Relaxed structures from a DFT study of Zn on Si's site in SiO2 (P3221)

They can include metastable forms and reference structures, such as a clean host or a free molecule. Learned potentials proposed many of the starting structures, and made any amorphous part.

A periodic cell (O96Si47Zn), relaxed in HSE06:
144
Lattice="-12.4556 4.3147 0 -2.4911 -12.9442 0 7.4733 4.3147 10.9336" pbc="T T T"
Si -13.629 -6.357 0.025
Si -11.178 -2.088 0
Si -8.736 -6.279 0.134
Si -8.625 2.199 0.095
O -2.308 -6.445 0.513
O -12.15 2.811 0.503
O -4.742 -10.35 0.68
O -9.738 -1.882 0.686
O -4.7 -1.862 0.682
O -7.312 -5.993 0.824
O -7.189 2.391 0.789
O -4.857 -6.942 0.948
O -12.317 -5.863 0.858
O -2.149 -2.404 1.039
O -2.276 -11.092 1.12
O -12.239 -2.578 1.108
O -7.218 -2.539 1.105
O -4.677 1.73 1.1
O -9.741 1.988 1.227
O -9.827 -6.64 1.276
Si -1.248 -6.601 1.72
Si -11.235 2.29 1.728
Si -3.697 -10.813 1.82
Si -6.163 -6.551 1.806
Si -3.575 -2.255 1.767
Si -8.624 -2.184 1.802
Si -6.069 1.982 1.866
Si -11.239 -6.313 1.99
O 0.514 -3.349 2.254
O -3.947 -3.653 2.476
O -1.702 0.779 2.534
O -6.699 -7.855 2.572
O -1.633 -7.879 2.625
O -1.242 -5.268 2.615
O -11.73 -7.658 2.729
O -9.052 -3.458 2.686
O -6.456 0.645 2.668
O -8.493 -0.931 2.789
O -3.558 -9.646 2.925
O -5.818 -5.424 2.895
O -3.51 -1.097 2.884
O 1.325 -0.9 2.875
O -5.937 3.173 2.936
O -11.01 -5.132 3.117
Si -0.246 -4.226 3.371
Si -4.907 -4.305 3.592
Si -2.594 -0.004 3.625
Si -7.507 -8.692 3.677
Si -2.622 -8.578 3.685
Si -7.546 0.013 3.672
Si 2.265 0.101 3.707
Si -9.789 -4.312 3.795
O 0.881 -4.954 4.202
O -5.862 -3.157 4.201
O -1.195 -3.265 4.278
O -3.545 -7.467 4.392
O -3.565 1.01 4.404
O -8.452 1.15 4.353
O -8.754 -5.261 4.535
O 1.275 1.1 4.482
O -8.488 -7.803 4.585
O -1.639 -0.715 4.708
O -3.952 3.569 4.667
O -1.731 -9.297 4.819
O -4.063 -4.947 4.806
O -6.785 -0.801 4.843
O -9.281 3.603 4.765
O -10.355 -3.347 5.09
Si -6.095 -2.136 5.417
Si -1.222 -2.11 5.394
Si -8.551 -6.51 5.529
Si -3.597 -6.316 5.523
Si -3.657 2.211 5.469
Si -8.728 2.266 5.478
Si 1.244 2.301 5.549
Zn 0.769 -6.051 5.578
O -9.45 -2.302 5.557
O 0.226 -1.9 6.061
O 2.719 2.544 6.139
O -2.157 -6.087 6.208
O -4.724 -1.776 6.174
O -2.26 2.433 6.231
O -7.354 2.618 6.245
O -7.171 -6.214 6.282
O -7.082 -2.829 6.51
O -4.832 1.864 6.511
O 2.664 -2.629 6.558
O -2.253 -2.512 6.571
O -7.248 6.245 6.592
O -4.642 -6.766 6.666
O 0.254 1.889 6.748
Si -8.57 -2.514 7.022
O 0.225 -6.839 7.082
Si 1.233 -2.312 7.245
Si -3.668 -2.27 7.293
Si -6.222 2.119 7.279
Si 3.761 2.092 7.279
Si -6.068 -6.601 7.385
Si -1.217 2.02 7.381
Si -1.271 -6.541 7.508
O -9.231 -3.717 7.814
O -8.522 -1.169 7.927
O 3.304 0.699 7.947
O -4.16 -3.638 7.983
O 0.654 -3.6 8.032
O -1.658 0.611 8.018
O -6.687 0.729 7.95
O -1.957 -7.864 8.115
O -4.004 4.948 8.067
O 1.39 -1.089 8.282
O -3.55 -1.143 8.442
O 3.812 3.223 8.428
O -6.009 3.256 8.401
O -5.992 -5.434 8.498
O -1.188 3.135 8.543
O -1.293 -5.328 8.595
Si -7.667 -0.143 8.884
Si 2.299 -8.594 9.02
Si 2.389 -0.073 9.031
Si -2.64 -0.01 9.134
Si -5.047 4.325 9.131
Si -4.978 -4.37 9.165
Si -0.249 -4.266 9.208
Si -0.227 4.229 9.231
O 1.475 -7.427 9.742
O 3.76 -3.485 9.664
O -3.6 1.126 9.754
O -5.955 5.501 9.753
O 1.492 0.969 9.864
O -5.805 -3.3 10.027
O -1.118 -3.149 9.986
O -6.756 -0.905 9.98
O 3.354 -0.9 10.024
O -3.953 -5.123 10.148
O 5.782 3.702 10.102
O -1.161 5.197 10.108
O 0.869 3.514 10.173
O 0.744 -4.968 10.271
O -1.744 -0.626 10.319
O -4.207 3.618 10.304
Si 3.721 -2.287 10.758
Si 6.35 2.386 10.821
Si 1.312 -6.332 10.91
Si 1.35 2.176 10.922

A periodic cell (O96Si47Zn, charge -1, net moment 1 μB), relaxed in HSE06:
144
Lattice="-12.4556 4.3147 0 -2.4911 -12.9442 0 7.4733 4.3147 10.9336" pbc="T T T"
Si -13.629 -6.382 0.009
Si -8.66 -6.358 0.026
Si -11.148 -2.045 0.003
Si -8.691 2.233 0.048
O -4.771 -10.409 0.715
O -12.215 -6.136 0.732
O -2.284 -6.111 0.679
O -9.724 -1.827 0.722
O -4.738 -1.8 0.692
O -12.227 2.568 0.684
O -7.258 -6.078 0.765
O -7.267 2.474 0.76
O -2.273 -11.142 1.102
O -9.735 -6.914 1.091
O -4.769 -6.846 1.098
O -7.218 -2.562 1.074
O -12.252 -2.46 1.095
O -2.255 -2.52 1.102
O -4.763 1.799 1.105
O -9.764 1.829 1.177
Si -3.689 -10.868 1.818
Si -11.14 -6.634 1.827
Si -6.167 -6.569 1.844
Si -1.213 -6.532 1.817
Si -8.63 -2.315 1.81
Si -3.669 -2.243 1.819
Si -11.211 2.072 1.836
Si -6.168 2.034 1.856
O -11.66 -7.996 2.516
O -6.65 -7.939 2.542
O -1.678 -7.91 2.512
O -9.05 -3.718 2.469
O -4.165 -3.597 2.534
O 0.712 -3.606 2.484
O -1.666 0.718 2.547
O -6.603 0.669 2.594
O -3.544 -9.704 2.923
O -10.946 -5.509 2.944
O -1.157 -5.359 2.913
O -8.461 -1.156 2.918
O -3.535 -1.072 2.922
O -5.985 -5.434 2.972
O 1.362 -1.098 2.968
O -6.027 3.21 2.956
Si -2.593 -8.614 3.634
Si -10.074 -4.304 3.59
Si -0.263 -4.218 3.637
Si -7.601 -8.611 3.658
Si -5.056 -4.318 3.668
Si -7.559 -0.064 3.678
Si -2.631 0.045 3.651
Si -10.102 4.283 3.652
O -11.097 -3.182 4.045
O -1.238 -3.017 4.162
O -8.54 -7.49 4.329
O -3.593 1.169 4.295
O -3.53 -7.53 4.364
O -6.006 -3.248 4.402
O -8.507 1.045 4.36
O 1.449 1.086 4.376
O -1.662 -9.336 4.732
O -9.156 3.564 4.74
O -9.165 -4.962 4.77
O -4.087 -4.999 4.76
O -6.645 -0.753 4.817
O -1.752 -0.588 4.848
O -4.191 3.663 4.806
O 0.537 -4.733 4.896
Si -8.671 -6.328 5.45
Si -1.227 -2.009 5.42
Si -3.624 -6.366 5.48
Zn 1.327 -6.301 5.476
Si -6.1 -2.094 5.527
Si -8.672 2.207 5.462
Si -3.706 2.274 5.464
Si 1.302 2.262 5.469
O -9.365 -1.852 6.025
O -4.634 -1.788 6.131
O 0.238 -1.812 6.069
O -7.237 -6.094 6.152
O -2.203 -6.129 6.18
O -7.262 2.504 6.187
O -2.282 2.498 6.181
O 2.716 2.524 6.183
O -4.734 -6.806 6.572
O 2.71 -2.559 6.571
O -2.194 -2.527 6.609
O -4.769 1.778 6.57
O 0.218 1.82 6.582
O -7.235 6.126 6.57
O -7.007 -2.582 6.767
O 0.303 -6.88 6.925
Si 1.265 -2.281 7.225
Si -6.164 -6.553 7.265
Si -8.53 -2.317 7.285
Si -3.626 -2.266 7.296
Si -1.206 2.049 7.298
Si -6.181 2.051 7.294
Si 3.798 2.062 7.281
Si -1.179 -6.555 7.372
O -1.798 -7.89 8.048
O -9.108 -3.658 7.984
O -4.139 -3.621 8.003
O 0.772 -3.618 7.967
O -6.655 0.694 8.013
O -1.665 0.679 8.011
O 3.327 0.679 7.964
O -4.16 5.025 7.969
O 1.404 -1.088 8.316
O 3.986 -5.492 8.446
O -6.027 -5.408 8.392
O -3.521 -1.117 8.426
O -6.017 3.218 8.397
O -1.1 3.19 8.431
O 3.927 3.201 8.412
O -1.191 -5.352 8.471
Si 2.378 -8.623 9.087
Si -5.078 -4.324 9.111
Si -0.149 -4.304 9.098
Si -7.57 -0.039 9.123
Si -2.605 0.001 9.135
Si 2.366 -0.025 9.051
Si -5.074 4.322 9.097
Si -0.174 4.298 9.151
O 1.451 -7.534 9.825
O 3.918 -3.277 9.83
O -6.011 -3.232 9.838
O -1.014 -3.152 9.816
O -3.555 1.105 9.821
O 1.461 1.09 9.779
O -6.015 5.412 9.817
O -1.13 5.338 9.922
O -4.153 -5.047 10.22
O 0.799 -5.014 10.2
O 3.279 -0.756 10.161
O -6.6 -0.692 10.237
O -4.116 3.633 10.196
O 0.814 3.597 10.217
O 5.79 3.619 10.214
O -1.689 -0.67 10.281
Si 1.289 -6.368 10.919
Si 3.775 -2.091 10.91
Si 1.321 2.236 10.907
Si 6.284 2.266 10.919

A periodic cell (O96Si47Zn, charge -2), relaxed in HSE06:
144
Lattice="-12.4556 4.3147 0 -2.4911 -12.9442 0 7.4733 4.3147 10.9336" pbc="T T T"
Si -6.101 -10.675 0.02
Zn -13.574 -6.235 0.008
Si -1.197 -2.066 0.002
Si -8.586 -6.403 0.065
O -7.105 -6.099 0.646
O -2.255 -6.088 0.621
O -11.772 -5.953 0.574
O -4.693 -10.441 0.726
O -9.758 -1.818 0.719
O -4.774 -1.827 0.718
O -12.238 2.494 0.712
O -7.241 2.531 0.678
O -4.673 -6.835 1.146
O -12.232 -2.563 1.118
O -7.262 -2.53 1.097
O -2.279 -2.509 1.121
O -9.727 1.805 1.096
O -4.736 1.834 1.1
O -9.47 -6.881 1.319
O -2.189 -11.243 1.44
Si -6.111 -6.58 1.819
Si -1.227 -6.605 1.756
Si -11.014 -6.546 1.79
Si -8.674 -2.258 1.825
Si -3.702 -2.28 1.839
Si -11.146 2.066 1.81
Si -6.165 2.085 1.79
Si -3.633 -10.912 1.891
O -11.621 -7.912 2.457
O -6.63 -7.934 2.521
O -1.732 -7.932 2.5
O -11.606 0.687 2.516
O -6.642 0.716 2.5
O -4.162 -3.651 2.551
O -9.126 -3.613 2.557
O -1.847 0.727 2.574
O -1.064 -5.417 2.859
O -8.509 -1.081 2.918
O 1.439 -1.095 2.92
O -6.034 3.231 2.918
O -3.676 -9.709 3.014
O -6.023 -5.435 2.959
O -3.613 -1.147 2.98
O -10.901 -5.512 3.063
Si -7.567 -8.634 3.632
Si -2.648 -8.643 3.619
Si -0.112 -4.347 3.592
Si -7.559 0.014 3.625
Si -10.074 4.364 3.56
Si -10.013 -4.349 3.69
Si -5.103 -4.327 3.677
Si -2.685 -0.027 3.687
O -3.515 -7.489 4.34
O -1.026 -3.239 4.322
O -8.492 1.108 4.349
O -8.484 -7.541 4.376
O -10.958 -3.26 4.411
O -6.044 -3.218 4.368
O 1.453 1.1 4.351
O -3.641 1.002 4.477
O -1.687 -9.32 4.737
O 0.808 -5.065 4.706
O -6.603 -0.69 4.714
O -9.138 3.646 4.675
O -4.142 3.577 4.728
O -9.012 -4.979 4.794
O -4.193 -5.013 4.818
O -1.696 -0.735 4.751
Si -1.191 -2.092 5.447
Si -8.661 2.31 5.416
Si 1.287 2.262 5.444
Si -8.619 -6.378 5.483
Si -3.682 -6.387 5.49
Si 1.314 -6.386 5.478
Si -6.169 -2.044 5.478
Si -3.716 2.233 5.51
O -7.25 2.639 6.118
O -7.209 -6.165 6.218
O -2.275 -6.095 6.221
O -4.748 -1.82 6.196
O 0.216 -1.797 6.176
O -9.759 -1.74 6.223
O -2.295 2.474 6.23
O 2.693 2.532 6.19
O -2.26 -2.592 6.535
O 2.716 -2.466 6.526
O -4.741 -6.96 6.559
O 0.216 -6.844 6.567
O -7.281 -2.446 6.559
O 0.21 1.793 6.558
O -4.802 1.861 6.635
O -7.253 6.135 6.558
Si -6.138 -6.673 7.314
Si -1.182 -6.563 7.308
Si -3.669 -2.342 7.289
Si -8.666 -2.19 7.341
Si 1.314 -2.226 7.279
Si -1.191 2.027 7.318
Si -6.26 2.094 7.276
Si 3.789 2.086 7.282
O -4.106 -3.745 7.923
O -6.833 0.728 7.858
O -1.661 -7.927 8.018
O 3.306 -7.903 7.988
O 0.839 -3.583 8.003
O 3.335 0.726 8.021
O -4.189 4.902 7.977
O -1.628 0.663 8.053
O -5.938 -5.577 8.441
O -0.995 -5.413 8.419
O -3.463 -1.178 8.386
O 1.456 -1.055 8.381
O -6.139 3.209 8.44
O -1.031 3.206 8.416
O 3.929 3.254 8.382
O 3.875 -5.368 8.461
Si 2.393 -8.608 9.106
Si -5.146 -4.295 9.076
Si -0.062 -4.308 9.131
Si -2.577 -0.079 9.149
Si -7.677 0.132 9.137
Si 2.362 0.052 9.12
Si -5.133 4.264 9.12
Si -0.126 4.335 9.124
O -6.15 -3.206 9.523
O 3.744 -2.99 9.616
O 1.451 -7.531 9.839
O -3.513 1.049 9.813
O 1.394 1.179 9.752
O -6.033 5.392 9.835
O -1.071 5.447 9.797
O -1.013 -3.245 9.87
O -4.178 -4.957 10.229
O 0.901 -5.001 10.218
O -4.193 3.547 10.214
O 5.792 3.59 10.204
O -1.625 -0.744 10.268
O 3.228 -0.575 10.327
O 0.796 3.666 10.271
O -6.79 -0.243 10.351
Si 3.767 -2.003 10.884
Si -3.698 2.188 10.929
Si 1.278 2.276 10.928
Si -1.206 6.627 10.906

A periodic cell (O96Si47Zn), relaxed in DD-r2SCAN (41.7% exact exchange):
144
Lattice="-12.2604 4.2471 0 -2.4521 -12.7414 0 7.3562 4.2471 10.7833" pbc="T T T"
Si -13.419 -6.235 0.013
Si -10.997 -2.042 0.002
Si -8.578 -6.16 0.112
Si -8.488 2.194 0.072
O -2.215 -6.26 0.515
O -11.931 2.762 0.461
O -4.621 -10.184 0.609
O -9.535 -1.846 0.612
O -4.594 -1.824 0.63
O -7.043 2.352 0.724
O -7.137 -5.909 0.752
O -12.078 -5.775 0.788
O -4.705 -6.831 1.011
O -2.196 -10.915 1.148
O -7.059 -2.51 1.136
O -2.091 -2.361 1.061
O -4.562 1.746 1.137
O -11.994 -2.521 1.158
O -9.558 1.924 1.22
O -9.623 -6.524 1.278
Si -1.203 -6.505 1.737
Si -3.525 -2.233 1.749
Si -11.055 2.209 1.684
Si -3.638 -10.665 1.782
Si -6.055 -6.477 1.786
Si -8.486 -2.181 1.765
Si -5.98 1.937 1.84
Si -11.052 -6.236 1.945
O 0.478 -3.365 2.142
O -3.938 -3.629 2.415
O -1.711 0.718 2.433
O -6.631 -7.795 2.471
O -1.647 -7.821 2.529
O -11.575 -7.589 2.616
O -8.963 -3.466 2.58
O -6.401 0.586 2.57
O -1.184 -5.262 2.74
O -8.416 -0.972 2.791
O -3.555 -9.542 2.922
O -5.783 -5.385 2.915
O -3.501 -1.108 2.886
O 1.275 -0.957 2.859
O -5.908 3.081 2.949
O -10.871 -5.102 3.108
Si -0.269 -4.083 3.362
Si -7.466 -8.527 3.615
Si -2.621 -8.453 3.627
Si -4.879 -4.241 3.556
Si -7.474 0.013 3.609
Si -2.617 0.036 3.561
Si 2.194 0.092 3.63
Si -9.699 -4.213 3.751
O -5.821 -3.085 4.133
O -1.257 -3.045 4.108
O -3.574 1.121 4.233
O -8.358 1.175 4.24
O -3.515 -7.307 4.282
O 0.847 -4.569 4.343
O 1.216 1.126 4.347
O -8.449 -7.547 4.394
O -8.675 -5.035 4.619
O -1.705 -0.578 4.722
O -9.165 3.597 4.724
O -4.002 3.62 4.696
O -1.742 -9.116 4.786
O -4.027 -4.833 4.777
O -6.713 -0.744 4.799
O -10.291 -3.153 4.924
Si -6.03 -2.077 5.349
Si -1.236 -1.99 5.308
Si -3.53 -6.202 5.443
Si -3.621 2.234 5.379
Si -8.601 2.257 5.387
Si -8.433 -6.365 5.459
O -9.343 -2.224 5.469
Si 1.218 2.272 5.456
Zn 0.829 -5.753 5.635
O 0.217 -1.815 5.947
O 2.699 2.477 6.013
O -7.015 -6.161 6.14
O -2.081 -6.004 6.089
O -4.656 -1.738 6.078
O -2.199 2.414 6.077
O -7.21 2.576 6.113
O -7.007 -2.759 6.438
O 2.626 -2.575 6.476
O -2.211 -2.469 6.489
O -4.72 1.812 6.458
O -4.524 -6.686 6.603
O -7.104 6.111 6.558
O 0.266 1.825 6.659
Si -8.495 -2.483 6.926
O 0.27 -6.707 7.026
Si 1.186 -2.288 7.125
Si -3.626 -2.258 7.19
Si -1.21 1.966 7.248
Si 3.69 2.013 7.177
Si -6.129 2.052 7.169
Si -5.963 -6.548 7.272
Si -1.237 -6.477 7.397
O 3.095 -7.944 7.666
O -4.131 -3.633 7.822
O 0.58 -3.601 7.831
O -1.705 0.573 7.85
O 3.205 0.622 7.794
O -6.626 0.662 7.78
O -1.908 -7.821 7.936
O -8.475 -1.174 7.865
O -3.975 4.809 7.92
O 1.323 -1.14 8.23
O 3.697 3.114 8.339
O -5.961 3.152 8.319
O -5.923 -5.409 8.398
O -3.531 -1.181 8.373
O -1.196 3.046 8.426
O -1.325 -5.299 8.504
Si -7.6 -0.131 8.764
Si 2.201 -8.477 8.894
Si 2.299 -0.077 8.917
Si -4.949 -4.303 9.024
Si -2.64 -0.017 9.003
Si -5.009 4.239 9.003
Si -0.287 -4.213 9.053
Si -0.257 4.163 9.077
O 3.697 -3.345 9.518
O 1.388 -7.315 9.605
O -3.591 1.116 9.608
O -5.898 5.428 9.591
O 1.414 1.012 9.673
O -5.79 -3.205 9.807
O -1.126 -3.069 9.795
O -6.701 -0.838 9.885
O -1.179 5.199 9.857
O 3.256 -0.815 9.965
O 5.659 3.664 9.974
O -3.938 -4.964 10.066
O 0.72 -4.863 10.118
O 0.791 3.51 10.094
O -1.719 -0.575 10.184
O -4.171 3.581 10.188
Si 3.693 -2.194 10.644
Si 6.247 2.36 10.669
Si 1.295 -6.211 10.753
Si 1.325 2.17 10.771

A periodic cell (O96Si47Zn, charge -2), relaxed in DD-r2SCAN (41.7% exact exchange):
144
Lattice="-12.2604 4.2471 0 -2.4521 -12.7414 0 7.3562 4.2471 10.7833" pbc="T T T"
Si -5.99 -10.489 0.023
Zn -13.349 -6.109 0.007
Si -8.448 -6.284 0.062
O -11.552 -5.848 0.544
O -6.963 -6.011 0.611
O -2.188 -5.975 0.588
O -7.082 2.513 0.625
O -4.57 -10.291 0.69
O -9.564 -1.794 0.671
O -4.649 -1.785 0.667
O -11.992 2.444 0.661
O -12.008 -2.521 1.133
O -7.098 -2.486 1.117
O -2.195 -2.474 1.138
O -9.519 1.776 1.123
O -4.621 1.803 1.122
O -4.565 -6.738 1.151
O -9.297 -6.774 1.32
O -2.103 -11.072 1.451
Si -1.205 -6.519 1.732
Si -10.838 -6.458 1.764
Si -6.007 -6.505 1.792
Si -3.628 -2.263 1.807
Si -8.525 -2.249 1.797
Si -10.952 2.009 1.789
Si -6.063 2.036 1.76
Si -3.553 -10.775 1.867
O -11.461 -7.819 2.386
O -1.738 -7.841 2.438
O -6.576 0.668 2.414
O -6.545 -7.857 2.452
O -8.996 -3.607 2.48
O -4.119 -3.632 2.471
O -11.436 0.634 2.454
O -1.808 0.652 2.499
O -5.95 -5.393 2.947
O -1.073 -5.367 2.858
O -8.405 -1.109 2.916
O 1.396 -1.112 2.914
O -5.969 3.141 2.915
O -3.634 -9.608 3.007
O -10.762 -5.454 3.047
O -3.576 -1.167 2.969
Si -0.139 -4.274 3.547
Si -9.942 4.3 3.51
Si -7.481 -8.496 3.583
Si -2.637 -8.511 3.575
Si -9.886 -4.277 3.634
Si -5.044 -4.263 3.618
Si -7.47 0.013 3.568
Si -2.666 -0.026 3.632
O -1.044 -3.135 4.212
O -8.389 1.126 4.25
O -8.386 -7.375 4.271
O -3.504 -7.349 4.255
O -10.81 -3.152 4.295
O -5.97 -3.136 4.266
O -3.608 1.048 4.348
O 1.403 1.119 4.268
O -9.007 3.634 4.641
O -1.68 -9.133 4.71
O 0.757 -4.934 4.699
O -1.714 -0.679 4.745
O -6.512 -0.636 4.671
O -4.112 3.574 4.713
O -8.91 -4.858 4.767
O -4.138 -4.898 4.774
Si -8.513 2.296 5.339
Si -8.473 -6.253 5.406
Si -3.607 -6.265 5.415
Si 1.307 -6.259 5.403
Si -6.056 -1.991 5.392
Si -1.17 -2.04 5.374
Si -3.648 2.223 5.429
Si 1.282 2.252 5.377
O -7.086 2.585 5.998
O -7.043 -6.066 6.08
O -2.18 -6 6.085
O -4.624 -1.795 6.068
O 0.251 -1.771 6.053
O -9.557 -1.705 6.1
O -2.214 2.435 6.101
O 2.704 2.501 6.071
O -4.61 -6.828 6.525
O 0.269 -6.752 6.519
O -2.18 -2.576 6.484
O -7.12 -2.409 6.497
O 2.716 -2.42 6.471
O 0.257 1.774 6.516
O -7.086 6.034 6.514
O -4.679 1.81 6.574
Si -6.032 -6.579 7.213
Si -1.146 -6.487 7.203
Si -3.602 -2.336 7.187
Si -8.513 -2.175 7.24
Si 1.302 -2.211 7.178
Si -6.143 2.031 7.172
Si -1.164 1.977 7.22
Si 3.747 2.03 7.186
O -6.739 0.676 7.724
O 3.235 -7.816 7.842
O -4.081 -3.728 7.784
O -4.141 4.794 7.829
O -1.664 -7.847 7.864
O 0.807 -3.569 7.86
O -1.628 0.614 7.905
O 3.258 0.671 7.871
O -0.998 -5.374 8.34
O -3.431 -1.205 8.304
O 1.394 -1.072 8.299
O -6.058 3.121 8.345
O -1.055 3.124 8.339
O 3.85 3.159 8.312
O -5.904 -5.511 8.364
O 3.794 -5.318 8.38
Si 2.336 -8.472 8.984
Si -5.112 -4.223 8.951
Si -0.084 -4.244 9.008
Si -2.564 -0.083 9.024
Si 2.297 0.048 8.992
Si -7.576 0.128 9.011
Si -5.074 4.199 8.989
Si -0.155 4.269 8.996
O -6.09 -3.11 9.358
O 3.669 -2.919 9.46
O -3.488 1.061 9.644
O 1.355 1.196 9.589
O -1.076 5.405 9.628
O 1.406 -7.372 9.668
O -1.027 -3.162 9.7
O -5.965 5.346 9.655
O 0.871 -4.882 10.12
O -4.157 -4.841 10.12
O -4.146 3.531 10.104
O 5.69 3.58 10.106
O -1.609 -0.69 10.156
O 3.157 -0.539 10.206
O -6.697 -0.199 10.232
O 0.762 3.647 10.156
Si 3.717 -1.956 10.733
Si -3.633 2.172 10.776
Si 6.196 2.233 10.782
Si 1.274 2.267 10.776
Si -1.177 6.552 10.755

A periodic cell (O96Si47Zn), relaxed in r2SCAN:
144
Lattice="-12.2978 4.2601 0 -2.4596 -12.7802 0 7.3787 4.2601 10.8319" pbc="T T T"
Si -13.464 -6.248 0.007
Si -11.022 -2.037 0.002
Si -8.591 -6.17 0.099
Si -8.51 2.221 0.057
O -2.185 -6.236 0.523
O -11.949 2.763 0.458
O -4.608 -10.212 0.587
O -9.533 -1.831 0.582
O -4.586 -1.817 0.611
O -7.123 -5.926 0.718
O -7.04 2.375 0.688
O -12.088 -5.798 0.758
O -4.678 -6.856 1.058
O -2.081 -2.392 1.097
O -2.178 -10.971 1.176
O -11.994 -2.537 1.192
O -7.055 -2.53 1.166
O -4.551 1.75 1.169
O -9.56 1.902 1.235
O -9.619 -6.557 1.293
Si -11.075 2.187 1.693
Si -3.645 -10.716 1.788
Si -6.069 -6.512 1.795
Si -1.185 -6.534 1.765
Si -3.542 -2.255 1.764
Si -8.511 -2.201 1.77
Si -6.002 1.935 1.84
Si -11.076 -6.278 1.94
O 0.489 -3.424 2.131
O -6.661 -7.86 2.446
O -3.979 -3.67 2.414
O -1.725 0.683 2.417
O -1.651 -7.888 2.511
O -9.011 -3.517 2.548
O -6.438 0.555 2.541
O -11.604 -7.659 2.585
O -1.167 -5.319 2.827
O -8.475 -1.002 2.831
O -3.542 -1.133 2.927
O 1.27 -1.001 2.899
O -3.589 -9.598 2.957
O -5.849 -5.424 2.962
O -5.965 3.069 2.984
O -10.927 -5.15 3.136
Si -0.247 -4.099 3.402
Si -7.512 -8.556 3.623
Si -2.638 -8.487 3.64
Si -4.929 -4.259 3.582
Si -7.515 0.013 3.617
Si -2.639 0.031 3.578
Si 2.198 0.085 3.639
Si -9.75 -4.227 3.763
O -5.883 -3.083 4.145
O -1.258 -3.044 4.125
O -3.605 1.142 4.233
O -8.408 1.202 4.224
O -3.544 -7.314 4.268
O 1.208 1.151 4.327
O -8.507 -7.542 4.374
O 0.913 -4.517 4.395
O -8.7 -5.01 4.664
O -4.036 3.658 4.739
O -1.751 -9.119 4.833
O -4.063 -4.83 4.824
O -6.735 -0.708 4.839
O -1.713 -0.557 4.762
O -9.187 3.642 4.772
O -10.379 -3.148 4.921
Si -1.226 -1.983 5.341
Si -6.054 -2.064 5.379
Si -8.614 2.275 5.407
Si -3.624 2.253 5.404
Si -8.451 -6.373 5.476
Si -3.541 -6.221 5.462
O -9.361 -2.206 5.481
Si 1.232 2.282 5.474
Zn 0.828 -5.695 5.699
O 0.246 -1.789 5.971
O 2.735 2.485 6.02
O -7.003 -6.179 6.13
O -2.069 -6.018 6.094
O -4.647 -1.73 6.082
O -2.171 2.444 6.072
O -7.192 2.587 6.108
O -7.021 -2.742 6.503
O 2.667 -2.586 6.526
O -2.19 -2.484 6.542
O -4.694 1.803 6.524
O -4.511 -6.742 6.648
O -7.095 6.113 6.611
O 0.294 1.804 6.698
Si -8.537 -2.487 6.973
O 0.303 -6.733 7.053
Si -3.633 -2.273 7.221
Si 1.205 -2.298 7.163
Si -6.136 2.041 7.202
Si 3.713 2.003 7.21
Si -5.975 -6.591 7.297
Si -1.203 1.964 7.27
Si -1.226 -6.51 7.414
O 3.105 -7.996 7.7
O -4.149 -3.671 7.83
O 0.586 -3.641 7.837
O -6.647 0.629 7.789
O 3.219 0.592 7.814
O -1.883 -7.885 7.937
O 3.748 -5.436 7.941
O -1.724 0.556 7.854
O -4.005 4.79 7.93
O 1.319 -1.168 8.311
O -5.956 -5.451 8.445
O -3.565 -1.201 8.431
O -6.012 3.137 8.384
O 3.694 3.102 8.397
O -1.341 -5.337 8.548
O -1.205 3.042 8.472
Si -7.641 -0.116 8.815
Si 2.197 -8.511 8.946
Si 2.299 -0.068 8.971
Si -2.66 -0.014 9.039
Si -5.045 4.247 9.045
Si -4.986 -4.312 9.055
Si -0.293 -4.231 9.084
Si -0.259 4.184 9.106
O 3.701 -3.297 9.55
O 1.358 -7.333 9.637
O -3.625 1.134 9.634
O -5.946 5.456 9.616
O 1.388 1.052 9.684
O -5.863 -3.191 9.797
O -1.149 -3.064 9.803
O -1.201 5.261 9.838
O -6.74 -0.796 9.971
O -3.971 -4.926 10.144
O 3.261 -0.759 10.069
O 5.667 3.697 10.059
O 0.725 -4.854 10.179
O -1.719 -0.548 10.238
O 0.779 3.565 10.178
O -4.191 3.617 10.254
Si 3.722 -2.164 10.715
Si 6.264 2.366 10.73
Si 1.303 -6.223 10.803
Si 1.329 2.196 10.821
